Relaxed structures: amorphous SiO2/HfO2 with an oxide layer of 75% Sm and 25% Bi

Each slab has the added oxide between SiO2 below and HfO2 above. Learned potentials melted, quenched and relaxed it. DFT then relaxed only its middle, for up to 12 steps.

A slab (Bi2Hf24O108Si24Sm6), relaxed in r2SCAN:
164
Lattice="10.5 0 0 0 10.5 0 0 0 29" pbc="T T F"
O 4.413 2.258 5.052
O 3.94 5.146 5.102
O 2.058 3.404 5.241
O 4.41 7.723 5.357
O 5.436 10.142 5.444
O 2.868 0.084 5.513
O 1.858 6.798 5.512
Si 3.628 3.621 5.586
O 9.622 7.086 5.56
O 0.536 1.276 5.75
O 7.02 7.79 5.718
Si 4.308 0.776 5.801
Si 3.434 6.524 5.838
O 0.703 9.109 5.931
Si 5.616 8.594 6.008
O 10.113 3.799 6.082
Si 0.883 2.815 6.17
O 7.891 5.193 6.191
Si 0.564 7.515 6.188
Si 1.424 10.497 6.25
Si 8.194 6.815 6.312
O 8.135 2.381 6.903
Si 8.693 3.921 6.855
O 3.928 3.719 7.175
O 4.317 1.161 7.393
O 3.536 6.479 7.448
O 5.439 8.671 7.624
O 1.507 2.741 7.687
O 0.491 7.145 7.785
O 1.609 0.13 7.871
O 6.822 0.281 7.921
O 8.406 7.182 7.892
Si 4.563 2.6 8.13
Si 7.302 1.797 8.187
O 6.127 2.892 8.227
O 8.848 4.271 8.416
Si 1.221 1.483 8.674
Si 9.74 7.282 8.831
Si 6.03 9.64 8.775
O 10.188 1.667 9.01
Si 3.564 6.604 9.031
O 5.163 6.574 9.452
O 9.796 8.773 9.472
O 4.778 10.392 9.601
O 7.808 1.726 9.733
O 4.123 2.509 9.656
O 2.791 7.894 9.659
O 2.926 5.287 9.798
O 6.937 8.951 9.921
O 2.145 1.14 10.01
Si 8.772 4.713 9.959
O 9.655 6.104 9.983
Si 3.795 1.032 10.34
Si 9.301 1.831 10.328
O 7.224 5.059 10.381
Si 5.955 6.007 10.726
O 9.354 3.416 10.835
Si 9.933 9.346 10.995
O 9.669 0.487 11.19
Si 2.398 8.217 11.243
Si 3.081 5.327 11.411
Si 7.119 8.715 11.539
O 0.888 8.838 11.463
O 4.762 5.288 11.659
O 6.478 7.176 11.756
O 8.735 8.622 11.83
O 4.221 1.161 11.878
O 2.479 6.73 11.941
O 3.437 9.118 11.981
O 2.344 4.251 12.349
O 6.478 9.801 12.49
Bi 6.341 1.903 12.557
O 6.814 3.979 13.252
Sm 4.508 9.939 13.714
Sm 5.662 5.782 13.93
Si 2.177 4.516 13.976
O 5.144 1.713 14.227
O 7.947 1.625 14.281
O 3.704 4.753 14.554
O 1.355 5.777 14.581
O 1.611 3.202 14.731
O 7.206 7.252 14.659
O 9.128 4.918 14.807
Bi 9.346 7.187 14.9
Hf 7.771 3.569 14.992
O 4.662 7.74 15.004
O 3.096 0.071 15.329
Sm 3.575 2.364 15.652
O 6.239 10.016 15.686
Hf 7.988 0.327 15.85
O 6.229 4.43 15.929
O 8.805 9.107 15.872
Sm 2.922 6.651 16.087
Hf 6.204 8.095 16.306
Sm 0.251 4.302 16.363
O 8.938 2.814 16.58
O 10.025 6.591 16.929
O 7.392 6.593 17.075
O 1.731 1.347 17.196
O 2.25 4.885 17.25
Hf 2.995 10.13 17.225
O 1.936 8.283 17.263
O 4.369 1.284 17.522
O 4.91 6.568 17.478
O 8.23 0.728 17.795
O 4.601 9.056 17.815
Hf 6.316 4.995 17.946
O 6.725 3 18.283
Hf 8.762 6.889 18.497
Hf 8.73 2.779 18.596
O 0.342 3.301 18.608
O 8.402 4.814 18.61
O 7.027 8.625 18.617
O 4.534 4.125 18.766
O 9.746 8.83 18.946
Hf 1.226 1.423 19.043
Hf 5.046 2.202 19.105
Hf 1.162 8.121 19.136
O 1.948 9.997 19.133
Hf 4.956 7.675 19.187
Sm 2.314 4.512 19.343
Hf 8.152 10.075 19.381
O 9.79 1.173 19.733
O 6.448 6.376 19.691
O 10.458 6.495 19.699
O 3.021 6.871 19.677
O 6.585 0.954 19.834
O 3.012 1.996 19.755
O 1.325 2.756 21.376
O 4.826 2.754 21.374
O 8.327 2.753 21.374
O 1.325 8.007 21.384
O 4.825 8.005 21.379
O 8.33 8.003 21.382
O 1.328 0.229 21.573
O 4.828 0.228 21.571
O 8.332 0.227 21.574
O 1.328 5.481 21.576
O 4.826 5.48 21.575
O 8.329 5.478 21.574
Hf 3.078 1.343 21.859
Hf 6.58 1.341 21.858
Hf 10.079 1.343 21.861
Hf 3.077 6.595 21.867
Hf 6.579 6.592 21.865
Hf 10.078 6.594 21.868
Hf 1.327 4.007 22.962
Hf 4.827 4.004 22.96
Hf 8.328 4.004 22.96
Hf 1.328 9.259 22.966
Hf 4.828 9.257 22.963
Hf 8.33 9.256 22.965
O 3.08 2.712 23.33
O 6.578 2.712 23.328
O 10.075 2.711 23.333
O 3.083 7.963 23.339
O 6.575 7.964 23.334
O 10.076 7.961 23.342
O 3.076 5.153 23.39
O 6.578 5.153 23.388
O 10.078 5.152 23.39
O 3.077 10.405 23.386
O 6.58 10.405 23.386
O 10.08 10.403 23.39

A slab (Bi2Hf24O108Si24Sm6), relaxed in r2SCAN:
164
Lattice="10.5 0 0 0 10.5 0 0 0 30" pbc="T T F"
O 0.461 9.756 5.471
O 0.655 1.933 5.576
O 9.621 7.134 5.666
O 3.019 0.403 5.904
O 9.746 4.379 5.97
Si 1.363 0.512 6.08
Si 9.87 8.713 6.165
O 8.379 9.39 6.154
Si 10.28 2.947 6.561
Si 9.252 5.818 6.614
O 5.738 10.232 6.584
O 7.651 5.815 7.019
O 3.642 8.702 7.022
Si 4.124 10.233 6.961
O 8.962 2.128 7.099
O 4.944 6.432 7.098
Si 7.14 9.61 7.212
O 2.16 6.698 7.561
O 0.056 8.493 7.617
O 1.25 0.537 7.697
Si 3.674 7.267 7.733
Si 6.43 6.566 7.812
O 0.745 3.134 7.877
O 6.796 8.162 7.875
O 10.139 5.967 7.97
Si 0.728 7.141 8.213
O 7.773 0.113 8.325
O 4.055 0.388 8.455
Si 8.644 1.46 8.551
Si 0.999 1.764 8.733
O 6.143 5.999 9.334
O 3.961 7.389 9.328
O 10.066 1.292 9.36
O 7.899 2.501 9.564
O 4.653 2.61 9.626
Si 3.74 1.299 9.719
O 2.185 1.817 9.798
O 0.824 7.314 9.823
Si 4.86 6.392 10.239
O 4.073 5.035 10.572
Si 4.737 3.6 10.932
O 3.99 0.336 10.996
Si 7.372 2.567 11.089
O 1.868 9.311 11.075
O 6.33 3.792 11.169
Si 0.786 8.113 11.214
O 6.814 1.074 11.41
O 5.26 7.125 11.607
O 9.877 8.81 11.597
Si 2.954 10.1 11.956
O 4.066 2.859 12.139
O 8.329 2.874 12.401
O 1.152 7.177 12.499
O 6.211 9.323 12.61
Si 6.889 0.277 12.814
Si 5.158 8.129 12.845
O 3.706 8.929 12.864
O 2.288 0.506 13.12
Si 9.27 8.956 13.111
O 2.207 4.817 13.156
O 8.459 10.415 13.217
O 8.442 7.665 13.479
Sm 2.678 2.761 13.733
Si 1.684 6.187 13.681
Si 7.914 3.43 13.881
O 6.226 1.074 14.038
O 8.988 4.671 14.142
O 6.552 4.204 14.225
O 10.443 9.374 14.204
O 5.358 7.388 14.263
O 2.579 7.098 14.674
O 0.48 5.834 14.84
Sm 2.07 9.307 14.751
Sm 7.365 6.426 14.907
O 0.529 3.053 14.977
O 8.248 2.444 15.136
Si 10.19 4.406 15.204
Sm 9.917 0.919 15.274
Bi 5.401 10.037 15.501
O 3.819 3.006 15.608
O 7.144 8.797 15.809
O 1.611 0.431 16.235
Sm 6.002 3.084 16.248
O 9.203 7.419 16.426
Sm 4.098 6.817 16.477
O 5.83 5.393 16.733
O 9.757 4.684 16.759
Hf 0.705 6.704 16.819
O 2.243 5.419 16.885
O 1.813 8.34 16.932
Si 8.365 8.738 16.872
O 5.816 0.87 16.995
O 9.214 10.133 16.962
Bi 2.483 3.297 17.272
O 4.662 8.967 17.257
Hf 1.893 10.18 18.166
O 4.33 3.529 18.305
O 7.259 3.607 18.43
O 7.894 8.674 18.422
O 3.489 1.077 18.564
O 0.335 1.078 18.698
O 0.085 6.283 18.656
O 4.145 6.399 18.7
Hf 8.951 4.979 18.755
O 7.369 6.172 18.81
Hf 5.207 10.343 18.785
O 7.311 0.716 19.047
Hf 5.628 5.033 18.97
O 0.453 9.07 19.106
Hf 9.162 10.269 19.216
O 3.246 9.233 19.414
O 2.016 3.476 19.773
O 9.284 3.502 19.997
O 5.714 8.795 20.053
Hf 3.78 2.413 20.198
Hf 7.291 2.355 20.171
Hf 0.506 2.298 20.314
Hf 0.204 7.5 20.319
Hf 3.91 7.591 20.262
Hf 7.353 7.645 20.25
O 5.603 3.583 20.459
O 5.378 1.061 20.593
O 9.081 6.222 20.693
O 2.06 6.762 20.731
O 9 8.827 20.657
O 2.114 1.135 20.835
O 9.139 1.112 20.772
O 5.649 6.317 20.757
O 0.33 2.275 22.398
O 3.827 2.276 22.395
O 7.328 2.277 22.395
O 0.332 7.528 22.391
O 3.83 7.526 22.393
O 7.332 7.528 22.392
O 0.326 5 22.592
O 3.83 5 22.59
O 7.327 4.999 22.59
O 0.329 10.248 22.591
O 3.829 10.249 22.588
O 7.331 10.251 22.589
Hf 2.079 0.863 22.879
Hf 5.58 0.864 22.877
Hf 9.081 0.865 22.881
Hf 2.078 6.113 22.875
Hf 5.579 6.115 22.876
Hf 9.077 6.113 22.878
Hf 0.328 3.527 23.981
Hf 3.828 3.527 23.98
Hf 7.326 3.527 23.98
Hf 0.329 8.775 23.979
Hf 3.829 8.777 23.977
Hf 7.33 8.778 23.977
O 5.578 2.231 24.35
O 2.078 7.482 24.346
O 5.581 7.483 24.348
O 9.079 7.482 24.349
O 2.079 2.231 24.352
O 9.08 2.232 24.352
O 2.078 4.673 24.403
O 5.578 4.673 24.404
O 9.075 4.673 24.406
O 2.08 9.923 24.405
O 5.578 9.923 24.402
O 9.078 9.924 24.407

A slab (Bi2Hf24O108Si24Sm6), relaxed in r2SCAN:
164
Lattice="10.5 0 0 0 10.5 0 0 0 30" pbc="T T F"
O 3.448 8.718 5.489
O 0.634 7.739 5.643
O 6.03 9.548 5.618
O 8.596 8.468 5.977
O 4.009 0.845 6.085
O 7.993 0.663 6.25
Si 2.166 7.961 6.214
Si 4.506 9.771 6.2
O 9.42 3.087 6.368
O 2.666 6.396 6.441
Si 7.485 9.611 6.391
O 9.349 5.873 6.46
Si 9.773 7.464 6.533
O 10.472 0.589 6.634
O 3.148 3.468 6.552
Si 9.185 1.55 6.928
Si 3.411 1.947 7.147
Si 2.521 4.906 7.149
Si 9.834 4.478 7.174
O 0.948 4.583 7.322
O 1.863 9.152 7.329
Si 1.078 0.036 7.69
O 2.069 1.305 7.806
O 4.611 9.432 7.797
O 7.209 9.273 7.954
O 10.144 7.732 8.11
O 4.399 2.02 8.445
O 8.902 1.745 8.528
O 3.348 5.159 8.506
O 9.188 4.302 8.662
Si 5.838 8.989 8.752
O 0.243 10.16 9.03
O 5.655 7.423 9.14
Si 10.442 8.638 9.409
Si 8.921 2.98 9.587
Si 3.896 2.02 9.994
Si 3.029 4.781 10.033
O 2.769 3.195 10.147
O 7.419 3.194 10.093
O 5.769 9.857 10.133
O 1.222 7.998 10.151
O 3.442 0.541 10.509
O 9.229 8.72 10.469
Si 4.858 7.06 10.57
O 4.326 5.531 10.65
O 3.825 8.311 10.707
O 1.798 5.505 10.764
O 5.045 2.585 10.944
O 9.918 2.718 10.852
Si 4.407 9.833 11.077
Si 6.506 3.013 11.395
Si 1.286 6.922 11.353
O 10.237 6.562 11.725
O 7.77 7.048 11.722
Si 9.185 7.822 11.826
O 6.506 4.54 12.096
O 5.43 6.966 12.16
Si 10.288 2.894 12.455
O 6.994 2.057 12.553
Si 6.783 6.087 12.572
O 4.649 9.916 12.642
O 1.388 2.959 12.734
O 1.945 7.524 12.695
O 9.496 4.181 13.041
O 9.549 8.47 13.271
O 9.755 1.575 13.373
Bi 6.413 9.503 13.925
Sm 3.634 6.741 14.045
Sm 7.584 3.497 14.112
O 7.372 5.909 14.064
Sm 10.026 6.201 14.328
Sm 1.063 9.37 14.347
Bi 2.281 3.417 14.603
O 1.647 5.35 14.552
O 4.409 4.566 14.657
O 5.514 7.746 14.719
Si 9.397 1.471 14.998
O 2.901 8.428 15.215
O 7.825 1.149 15.255
O 9.565 3.012 15.52
O 5.373 10.445 15.479
O 10.367 0.407 15.704
O 2.458 0.554 15.683
O 0.3 7.856 15.706
O 6.684 4.098 16.091
Si 5.072 4.242 16.142
O 7.647 8.992 16.092
O 9.069 5.99 16.394
Sm 6.801 6.957 16.442
O 4.351 2.829 16.473
Hf 3.789 9.575 16.528
Hf 6.88 0.145 16.943
Hf 1.265 0.869 17.247
O 4.809 5.453 17.187
Sm 8.694 3.873 17.506
Hf 10.346 7.252 17.559
O 5.129 8.477 17.633
O 4.863 0.584 17.841
Si 4.207 2.087 17.94
O 2.064 9.693 17.862
O 7.4 1.831 18.008
O 10.389 2.16 18.105
O 1.591 6.75 18.15
O 2.622 2.007 18.174
O 7.155 5.634 18.516
O 10.153 8.96 18.711
O 7.319 9.518 18.741
O 5.074 3 18.944
O 9.89 5.619 18.947
Hf 5.127 5.268 19.299
O 3.261 5.143 19.648
Hf 5.406 9.05 19.601
O 8.592 3.475 19.851
Hf 1.409 5.648 19.888
Hf 1.647 9.175 19.877
O 3.537 9.232 19.894
Hf 6.864 2.143 19.959
Hf 10.191 2.175 20.061
Hf 8.745 9.38 20.106
Hf 8.165 5.59 20.229
O 8.607 0.907 20.328
O 5.638 7.163 20.307
O 0.687 0.36 20.461
O 5.891 0.43 20.532
O 8.543 7.476 20.503
O 0.671 3.875 20.568
O 6.281 4.176 20.598
O 0.928 7.461 20.62
O 2.039 2.204 22.186
O 7.288 2.193 22.187
O 2.041 5.692 22.18
O 7.29 5.696 22.184
O 2.041 9.195 22.185
O 7.291 9.19 22.186
O 4.763 2.193 22.379
O 10.011 2.198 22.377
O 4.765 5.693 22.377
O 10.014 5.695 22.373
O 4.765 9.192 22.377
O 10.016 9.198 22.379
Hf 0.629 0.449 22.669
Hf 5.88 0.442 22.67
Hf 0.632 3.947 22.667
Hf 5.88 3.944 22.669
Hf 0.632 7.444 22.664
Hf 5.883 7.442 22.67
Hf 3.295 2.195 23.768
Hf 8.545 2.195 23.77
Hf 3.296 5.692 23.765
Hf 8.548 5.693 23.767
Hf 3.296 9.191 23.767
Hf 8.546 9.193 23.768
O 7.252 0.444 24.14
O 2.002 0.45 24.139
O 7.255 3.947 24.14
O 2.003 3.95 24.142
O 2.004 7.444 24.136
O 7.255 7.445 24.143
O 4.442 0.441 24.192
O 9.693 0.446 24.195
O 4.445 3.943 24.193
O 9.696 3.945 24.192
O 4.445 7.442 24.193
O 9.696 7.443 24.189

A slab (Bi2Hf24O108Si24Sm6), relaxed in r2SCAN:
164
Lattice="10.5 0 0 0 10.5 0 0 0 29" pbc="T T F"
O 6.463 9.793 5.116
O 0.962 0.732 5.17
O 8.982 10.395 5.177
O 3.79 0.089 5.398
O 9.45 2.54 5.418
O 8.366 7.775 5.354
O 7.145 3.904 5.497
O 9.337 5.275 5.727
Si 7.912 9.303 5.695
Si 9.97 1.032 5.777
O 4.889 5.607 5.8
O 4.597 8.189 5.844
Si 2.286 0.317 6.034
O 4.737 3.018 6.04
Si 5.062 9.721 5.954
Si 8.681 3.822 6.065
Si 5.747 4.28 6.232
Si 9.066 6.73 6.409
Si 4.341 6.861 6.705
O 0.046 7.358 6.739
O 1.889 9.407 6.745
O 2.49 1.681 6.907
O 2.732 6.909 7.05
Si 3.699 2.698 7.23
Si 1.471 7.931 7.303
O 7.829 9.237 7.329
O 9.979 0.842 7.393
O 5.452 10.163 7.493
O 8.748 3.639 7.685
O 8.011 6.479 7.668
O 3.157 4.156 7.77
O 6.177 4.528 7.782
O 5.326 6.929 8.015
O 4.516 2.015 8.449
O 0.675 4.201 8.409
Si 6.609 5.971 8.389
Si 6.807 9.943 8.383
O 7.649 0.809 8.756
Si 9.275 0.871 8.855
Si 9.727 3.755 8.945
O 1.245 8.142 8.863
Si 2.148 4.155 9.056
O 9.68 2.271 9.625
O 9.853 10.064 9.622
O 2.449 2.771 9.836
O 6.66 9.15 9.78
Si 3.94 2.126 9.998
O 9.329 4.966 9.953
O 6.755 5.942 9.962
Si 0.397 8.886 9.997
O 2.258 5.289 10.185
O 4.272 8.86 10.531
O 9.995 7.665 10.607
O 3.617 0.79 10.836
O 4.961 3.073 10.813
O 1.546 9.635 10.86
Si 9.653 6.138 11.02
Si 5.785 9.044 11.172
Si 3.135 9.791 11.19
Si 6.766 6.198 11.536
Si 2 5.582 11.779
O 2.467 7.127 11.846
O 6.144 7.618 11.949
O 0.328 5.626 12.009
O 8.34 6.216 11.982
Si 5.586 3.462 12.28
O 5.946 5.062 12.3
O 5.936 10.121 12.317
O 6.939 2.568 12.559
O 3.171 9.416 12.78
O 2.557 4.718 12.958
Bi 9.035 2.629 13.295
Si 2.657 7.9 13.262
O 4.654 3.108 13.515
O 1.166 8.234 13.843
Sm 6.001 1.133 14.151
O 3.694 7.173 14.215
Bi 1.184 10.384 14.236
O 8.896 4.332 14.335
Sm 9.763 6.423 14.306
O 8.281 1.135 14.581
Sm 5.93 7.856 14.809
O 8.227 7.98 14.778
O 3.086 0.367 14.942
Sm 3.667 4.731 14.975
O 6.054 9.874 15.761
O 5.223 2.377 15.932
O 2.095 3.194 15.874
O 0.614 6.173 15.924
O 5.404 6.089 16.029
O 0.349 9.843 15.995
Sm 8.511 9.871 16.109
Hf 3.326 1.719 16.307
O 4.091 3.917 17.596
O 7.02 8.098 17.578
O 1.937 0.963 17.66
O 7.084 0.999 17.668
O 9.632 8.279 17.726
O 9.732 0.893 17.783
Sm 0.542 2.998 17.802
O 9.506 4.728 17.753
Hf 0.314 6.403 17.811
O 4.495 8.216 17.771
O 4.48 0.976 17.915
O 6.716 4.588 17.904
Hf 5.834 2.758 17.983
Hf 5.805 6.441 17.954
Hf 5.839 9.835 18.018
O 1.678 7.926 18.195
Hf 0.623 9.8 18.161
O 1.668 5.096 18.44
Hf 8.455 1.103 19.336
Hf 3.242 4.357 19.347
Hf 8.315 4.572 19.33
Hf 3.14 1.071 19.447
Hf 8.41 8.066 19.359
Hf 3.28 8.202 19.35
O 2.047 2.74 19.535
O 7.283 2.767 19.49
O 7.219 6.406 19.534
O 7.292 9.798 19.497
O 4.303 6.267 19.554
O 2.06 9.879 19.663
O 4.643 2.753 19.816
O 9.764 2.839 19.761
O 9.805 6.428 19.771
O 4.61 9.792 19.805
O 9.859 9.802 19.823
O 3.432 1.064 21.473
O 8.685 1.07 21.459
O 3.433 4.554 21.48
O 8.686 4.566 21.459
O 3.435 8.052 21.473
O 8.688 8.064 21.456
O 0.71 1.066 21.669
O 5.956 1.066 21.657
O 0.711 4.564 21.672
O 5.958 4.564 21.662
O 0.714 8.067 21.663
O 5.959 8.062 21.653
Hf 10.096 6.316 21.947
Hf 10.098 9.816 21.948
Hf 4.838 2.814 21.959
Hf 10.095 2.816 21.951
Hf 4.841 6.312 21.958
Hf 4.843 9.812 21.95
Hf 7.426 1.067 23.042
Hf 7.43 4.566 23.044
Hf 7.429 8.066 23.039
Hf 2.178 1.062 23.06
Hf 2.176 4.561 23.064
Hf 2.178 8.061 23.058
O 3.469 2.806 23.437
O 8.717 2.82 23.416
O 3.468 6.311 23.432
O 8.718 6.32 23.411
O 3.469 9.807 23.421
O 8.717 9.817 23.409
O 1.026 2.813 23.488
O 6.278 2.816 23.478
O 1.025 6.316 23.484
O 6.278 6.319 23.478
O 1.027 9.814 23.485
O 6.278 9.816 23.471

A slab (Bi2Hf24O108Si24Sm6), relaxed in r2SCAN:
164
Lattice="10.5 0 0 0 10.5 0 0 0 29" pbc="T T F"
O 3.967 4.629 5.03
O 3.258 1.998 5.265
O 1.226 3.705 5.321
O 4.621 7.228 5.362
Si 2.859 3.557 5.625
O 6.643 5.344 5.692
Si 5.016 5.669 5.777
O 6.356 9.007 6.027
O 9.648 1.973 6.093
O 9.304 4.615 6.073
O 8.404 7.239 6.13
O 3.869 9.921 6.081
Si 10.417 3.417 6.303
Si 4.815 8.59 6.296
O 8.76 9.915 6.254
Si 3.644 0.997 6.511
Si 8.084 5.656 6.457
Si 7.81 8.662 6.659
Si 8.967 0.831 7.042
O 5.014 1.647 7.1
O 2.965 3.715 7.236
O 4.716 5.544 7.354
O 7.546 1.38 7.6
O 2.458 1.23 7.654
O 0.539 3.223 7.822
O 4.599 8.04 7.826
O 2.336 6.853 8.01
O 8.011 5.58 8.086
Si 6.07 1.26 8.247
Si 2.073 2.758 8.188
O 9.85 0.458 8.336
Si 3.93 6.607 8.252
O 7.625 8.585 8.292
O 5.637 10.237 8.616
O 10.43 6.488 8.81
O 0.984 8.976 8.902
Si 1.208 7.397 9.089
Si 9.092 5.667 9.334
Si 6.666 9.276 9.416
Si 0.133 10.187 9.504
O 6.119 2.059 9.65
O 2.468 3.199 9.686
O 4.105 6.005 9.722
O 9.452 4.292 9.996
O 1.179 0.754 10.158
O 5.914 8.197 10.389
O 7.38 10.323 10.427
O 8.415 6.59 10.557
O 1.505 7.474 10.752
O 9.973 9.352 10.784
Si 6.944 1.348 10.9
Si 4.712 5.537 11.105
O 3.692 0.061 11.188
O 6.269 5.222 11.24
Si 2.439 3.49 11.269
Si 2.159 0.556 11.448
O 8.203 2.095 11.41
O 3.812 4.338 11.722
Si 0.586 8.572 11.707
O 1.3 4.455 11.838
Si 7.599 6.031 11.829
O 2.371 2.068 12.006
Si 5.628 8.011 11.97
O 5.869 1.267 12.125
Sm 9.645 3.506 12.07
O 4.417 6.872 12.065
O 1.513 9.806 12.293
Si 4.671 0.265 12.498
O 6.939 7.315 12.68
O 5.311 9.293 12.823
O 8.287 5.134 12.946
O 0.26 7.603 12.94
Sm 2.168 6.247 13.018
O 0.077 1.892 13.343
O 3.892 0.749 13.77
Bi 5.998 3.988 14.408
O 2.623 7.822 14.597
O 4.972 5.776 14.731
Si 10.419 1.89 14.898
O 2.151 5.225 15.074
O 9.152 2.824 15.38
Sm 7.026 7.145 15.417
Bi 0.678 8.557 15.357
O 10.161 0.439 15.619
O 1.321 2.422 15.717
Sm 3.493 1.006 15.848
O 4.959 2.934 15.853
O 7.221 4.898 15.997
Hf 3.577 6.723 15.995
O 5.168 8.068 16.042
O 8.749 8.202 16.415
O 1.865 9.973 16.63
Hf 1.6 4.216 16.689
O 10.262 5.055 16.682
Hf 8.64 3.853 16.987
O 1.448 7.289 16.995
O 5.101 0.158 17.071
O 3.541 4.936 17.286
Hf 0.1 0.595 17.597
Hf 5.043 3.346 17.829
O 3.264 2.356 17.893
O 10.334 2.617 17.924
O 7.032 2.699 17.866
O 6.835 7.431 17.915
O 3.649 7.601 17.936
Hf 5.221 8.962 18.005
O 8.703 0.444 18.204
Hf 8.374 8.905 18.281
O 10.417 9.023 18.294
Hf 2.046 8.874 18.487
Sm 10.395 6.564 18.575
O 1.293 4.828 18.865
O 1.486 0.326 19.033
O 8.819 4.862 18.952
O 5.551 4.863 19.071
O 6.722 9.836 19.145
O 3.747 9.809 19.222
Hf 7.171 1.317 19.379
Sm 3.426 5.93 19.459
Hf 3.216 1.22 19.582
Hf 6.889 6.264 19.585
Hf 10.449 3.488 19.698
O 5.2 2.08 19.766
O 1.708 7.511 19.936
O 8.59 7.566 19.871
O 8.726 2.38 20.128
O 5.297 7.374 20.071
O 1.699 2.56 20.16
O 3.453 0.993 21.71
O 6.95 0.994 21.708
O 10.449 0.992 21.705
O 3.453 6.243 21.708
O 6.946 6.243 21.71
O 10.451 6.242 21.705
O 3.454 3.519 21.901
O 6.948 3.52 21.902
O 10.453 3.517 21.9
O 3.454 8.769 21.901
O 6.949 8.771 21.9
O 10.451 8.769 21.9
Hf 1.703 2.404 22.188
Hf 5.201 2.402 22.192
Hf 8.7 2.404 22.19
Hf 1.701 7.655 22.187
Hf 5.202 7.652 22.191
Hf 8.7 7.655 22.189
Hf 3.453 4.989 23.292
Hf 6.95 4.988 23.294
Hf 10.453 4.989 23.289
Hf 3.454 10.238 23.292
Hf 6.952 10.24 23.292
Hf 10.452 10.242 23.29
O 1.697 1.035 23.662
O 5.205 1.033 23.668
O 8.703 1.034 23.665
O 1.704 3.841 23.715
O 5.199 3.839 23.723
O 8.701 3.839 23.716
O 1.698 6.283 23.658
O 5.201 6.282 23.666
O 8.703 6.28 23.659
O 1.704 9.094 23.713
O 5.202 9.09 23.719
O 8.7 9.091 23.715

A slab (Bi2Hf24O108Si24Sm6), relaxed in r2SCAN:
164
Lattice="10.5 0 0 0 10.5 0 0 0 30" pbc="T T F"
O 2.502 4.258 5.33
O 5.231 5.897 5.552
O 10.445 3.09 5.749
Si 3.899 4.96 5.98
O 7.493 2.953 6.174
O 7.966 6.501 6.209
Si 1.437 3.488 6.343
O 4.702 3.563 6.307
Si 9.06 3.06 6.689
Si 6.396 6.218 6.696
O 0.376 6.528 6.722
O 2.119 2.193 7.007
O 3.147 6.063 6.952
Si 6.14 3.351 7.056
Si 9.309 6.097 7.092
O 9.16 4.525 7.333
O 6.425 4.864 7.633
Si 1.668 5.991 7.642
O 5.918 7.503 7.552
O 9.197 1.808 7.722
O 1.319 4.409 7.703
O 5.834 2.175 8.126
O 5.696 10.062 8.291
O 3.481 0.656 8.372
O 9.209 6.753 8.54
Si 2.323 1.757 8.56
Si 6.169 8.598 8.711
Si 5.029 0.92 8.791
O 7.749 8.847 8.903
O 10.497 9.038 9.003
O 0.892 1.212 9.081
O 1.892 6.64 9.122
Si 9.854 1.72 9.205
Si 9.13 8.159 9.261
O 2.896 2.797 9.695
O 9.755 3.136 9.963
O 5.452 8.408 10.132
O 9.301 0.543 10.186
O 5.159 0.734 10.39
Si 10.297 9.782 10.466
Si 1.648 6.172 10.687
O 9.223 8.508 10.915
O 2.814 5.095 11.008
O 0.214 5.385 10.962
O 3.26 9.514 10.974
Si 4.846 9.711 10.971
Si 2.754 3.483 11.187
Si 10.317 3.829 11.334
O 1.725 7.47 11.628
O 0.858 9.927 11.627
O 1.245 3.131 11.746
Si 2.175 8.992 12.065
O 3.889 3.099 12.258
O 5.575 9.652 12.36
O 9.181 3.617 12.496
O 8.172 1.082 12.727
Sm 7.836 9.415 12.702
O 6.5 3.248 12.891
Si 7.987 2.598 13.17
Si 5.005 2.787 13.433
O 2.679 9.21 13.542
O 4.988 1.276 13.904
O 4.044 6.121 14.122
O 6.127 7.908 14.068
O 9.098 8.989 14.406
Sm 4.74 9.708 14.447
O 8.288 2.787 14.778
O 4.51 3.513 14.824
Si 5.24 6.832 14.887
O 0.402 5.437 15.003
O 1.015 2.69 15.107
Sm 2.615 4.803 15.118
Hf 9.915 3.757 15.45
O 7.026 10.308 15.675
Si 8.398 9.41 15.79
O 6.039 5.835 15.916
O 4.493 7.949 16.045
O 2.266 6.724 16.346
Sm 0.934 0.951 16.65
Bi 4.441 2.268 16.616
O 8.165 8.017 16.616
O 9.473 10.397 16.579
Bi 0.104 6.858 16.653
O 9.065 5.188 16.858
Si 3.143 7.928 16.969
O 2.443 9.413 16.997
Sm 7.835 1.581 17.077
O 9.844 2.707 17.195
O 2.813 3.488 17.175
O 6.149 3.138 17.349
Hf 7.188 6.486 17.361
O 0.522 5.766 18.509
O 5.938 7.424 18.586
O 3.242 7.623 18.557
O 1.331 0.603 18.829
Hf 9.623 4.218 18.849
O 7.39 0.275 18.854
O 7.667 5.274 18.933
O 4.483 4.849 18.984
O 4.39 2.294 19.175
O 8.036 2.781 19.214
O 0.493 8.405 19.224
Hf 2.82 3.734 19.306
O 4.431 9.954 19.327
O 0.811 3.159 19.373
O 8.285 8.19 19.355
Hf 2.418 9.385 19.367
Hf 6.125 3.775 19.468
Hf 6.332 9.216 19.534
Si 9.627 8.877 19.977
Sm 4.369 6.581 20.409
O 9.61 10.424 20.434
O 2.394 5.282 20.529
Hf 0.895 6.546 20.549
O 9.615 5.35 20.631
Hf 7.909 1.309 20.673
Hf 0.905 1.51 20.659
Hf 4.405 1.018 20.78
Hf 7.799 6.42 20.758
O 6.249 5.205 20.948
O 2.543 0.102 20.977
O 2.432 7.928 21.031
O 6.236 0.032 21.102
O 6.146 2.524 21.096
O 2.697 2.595 21.089
O 9.622 2.374 21.229
O 6.291 7.891 21.154
O 9.707 7.862 21.259
O 0.895 1.408 22.825
O 4.393 1.408 22.826
O 7.895 1.41 22.825
O 0.896 6.658 22.827
O 4.394 6.658 22.828
O 7.898 6.659 22.828
O 0.901 3.935 23.022
O 4.399 3.934 23.022
O 7.9 3.937 23.019
O 0.899 9.184 23.021
O 4.398 9.184 23.022
O 7.899 9.185 23.019
Hf 2.649 2.819 23.311
Hf 6.149 2.821 23.309
Hf 9.649 2.822 23.309
Hf 2.648 8.07 23.313
Hf 6.148 8.072 23.311
Hf 9.648 8.071 23.312
Hf 0.899 0.157 24.409
Hf 4.399 0.157 24.41
Hf 7.9 0.157 24.408
Hf 0.901 5.406 24.412
Hf 4.401 5.404 24.412
Hf 7.901 5.406 24.411
O 2.645 1.449 24.784
O 6.146 1.451 24.78
O 9.646 1.451 24.781
O 2.652 4.258 24.837
O 6.152 4.259 24.835
O 9.65 4.259 24.835
O 2.646 6.699 24.787
O 6.147 6.7 24.783
O 9.649 6.701 24.785
O 2.65 9.508 24.836
O 6.151 9.509 24.834
O 9.649 9.509 24.835
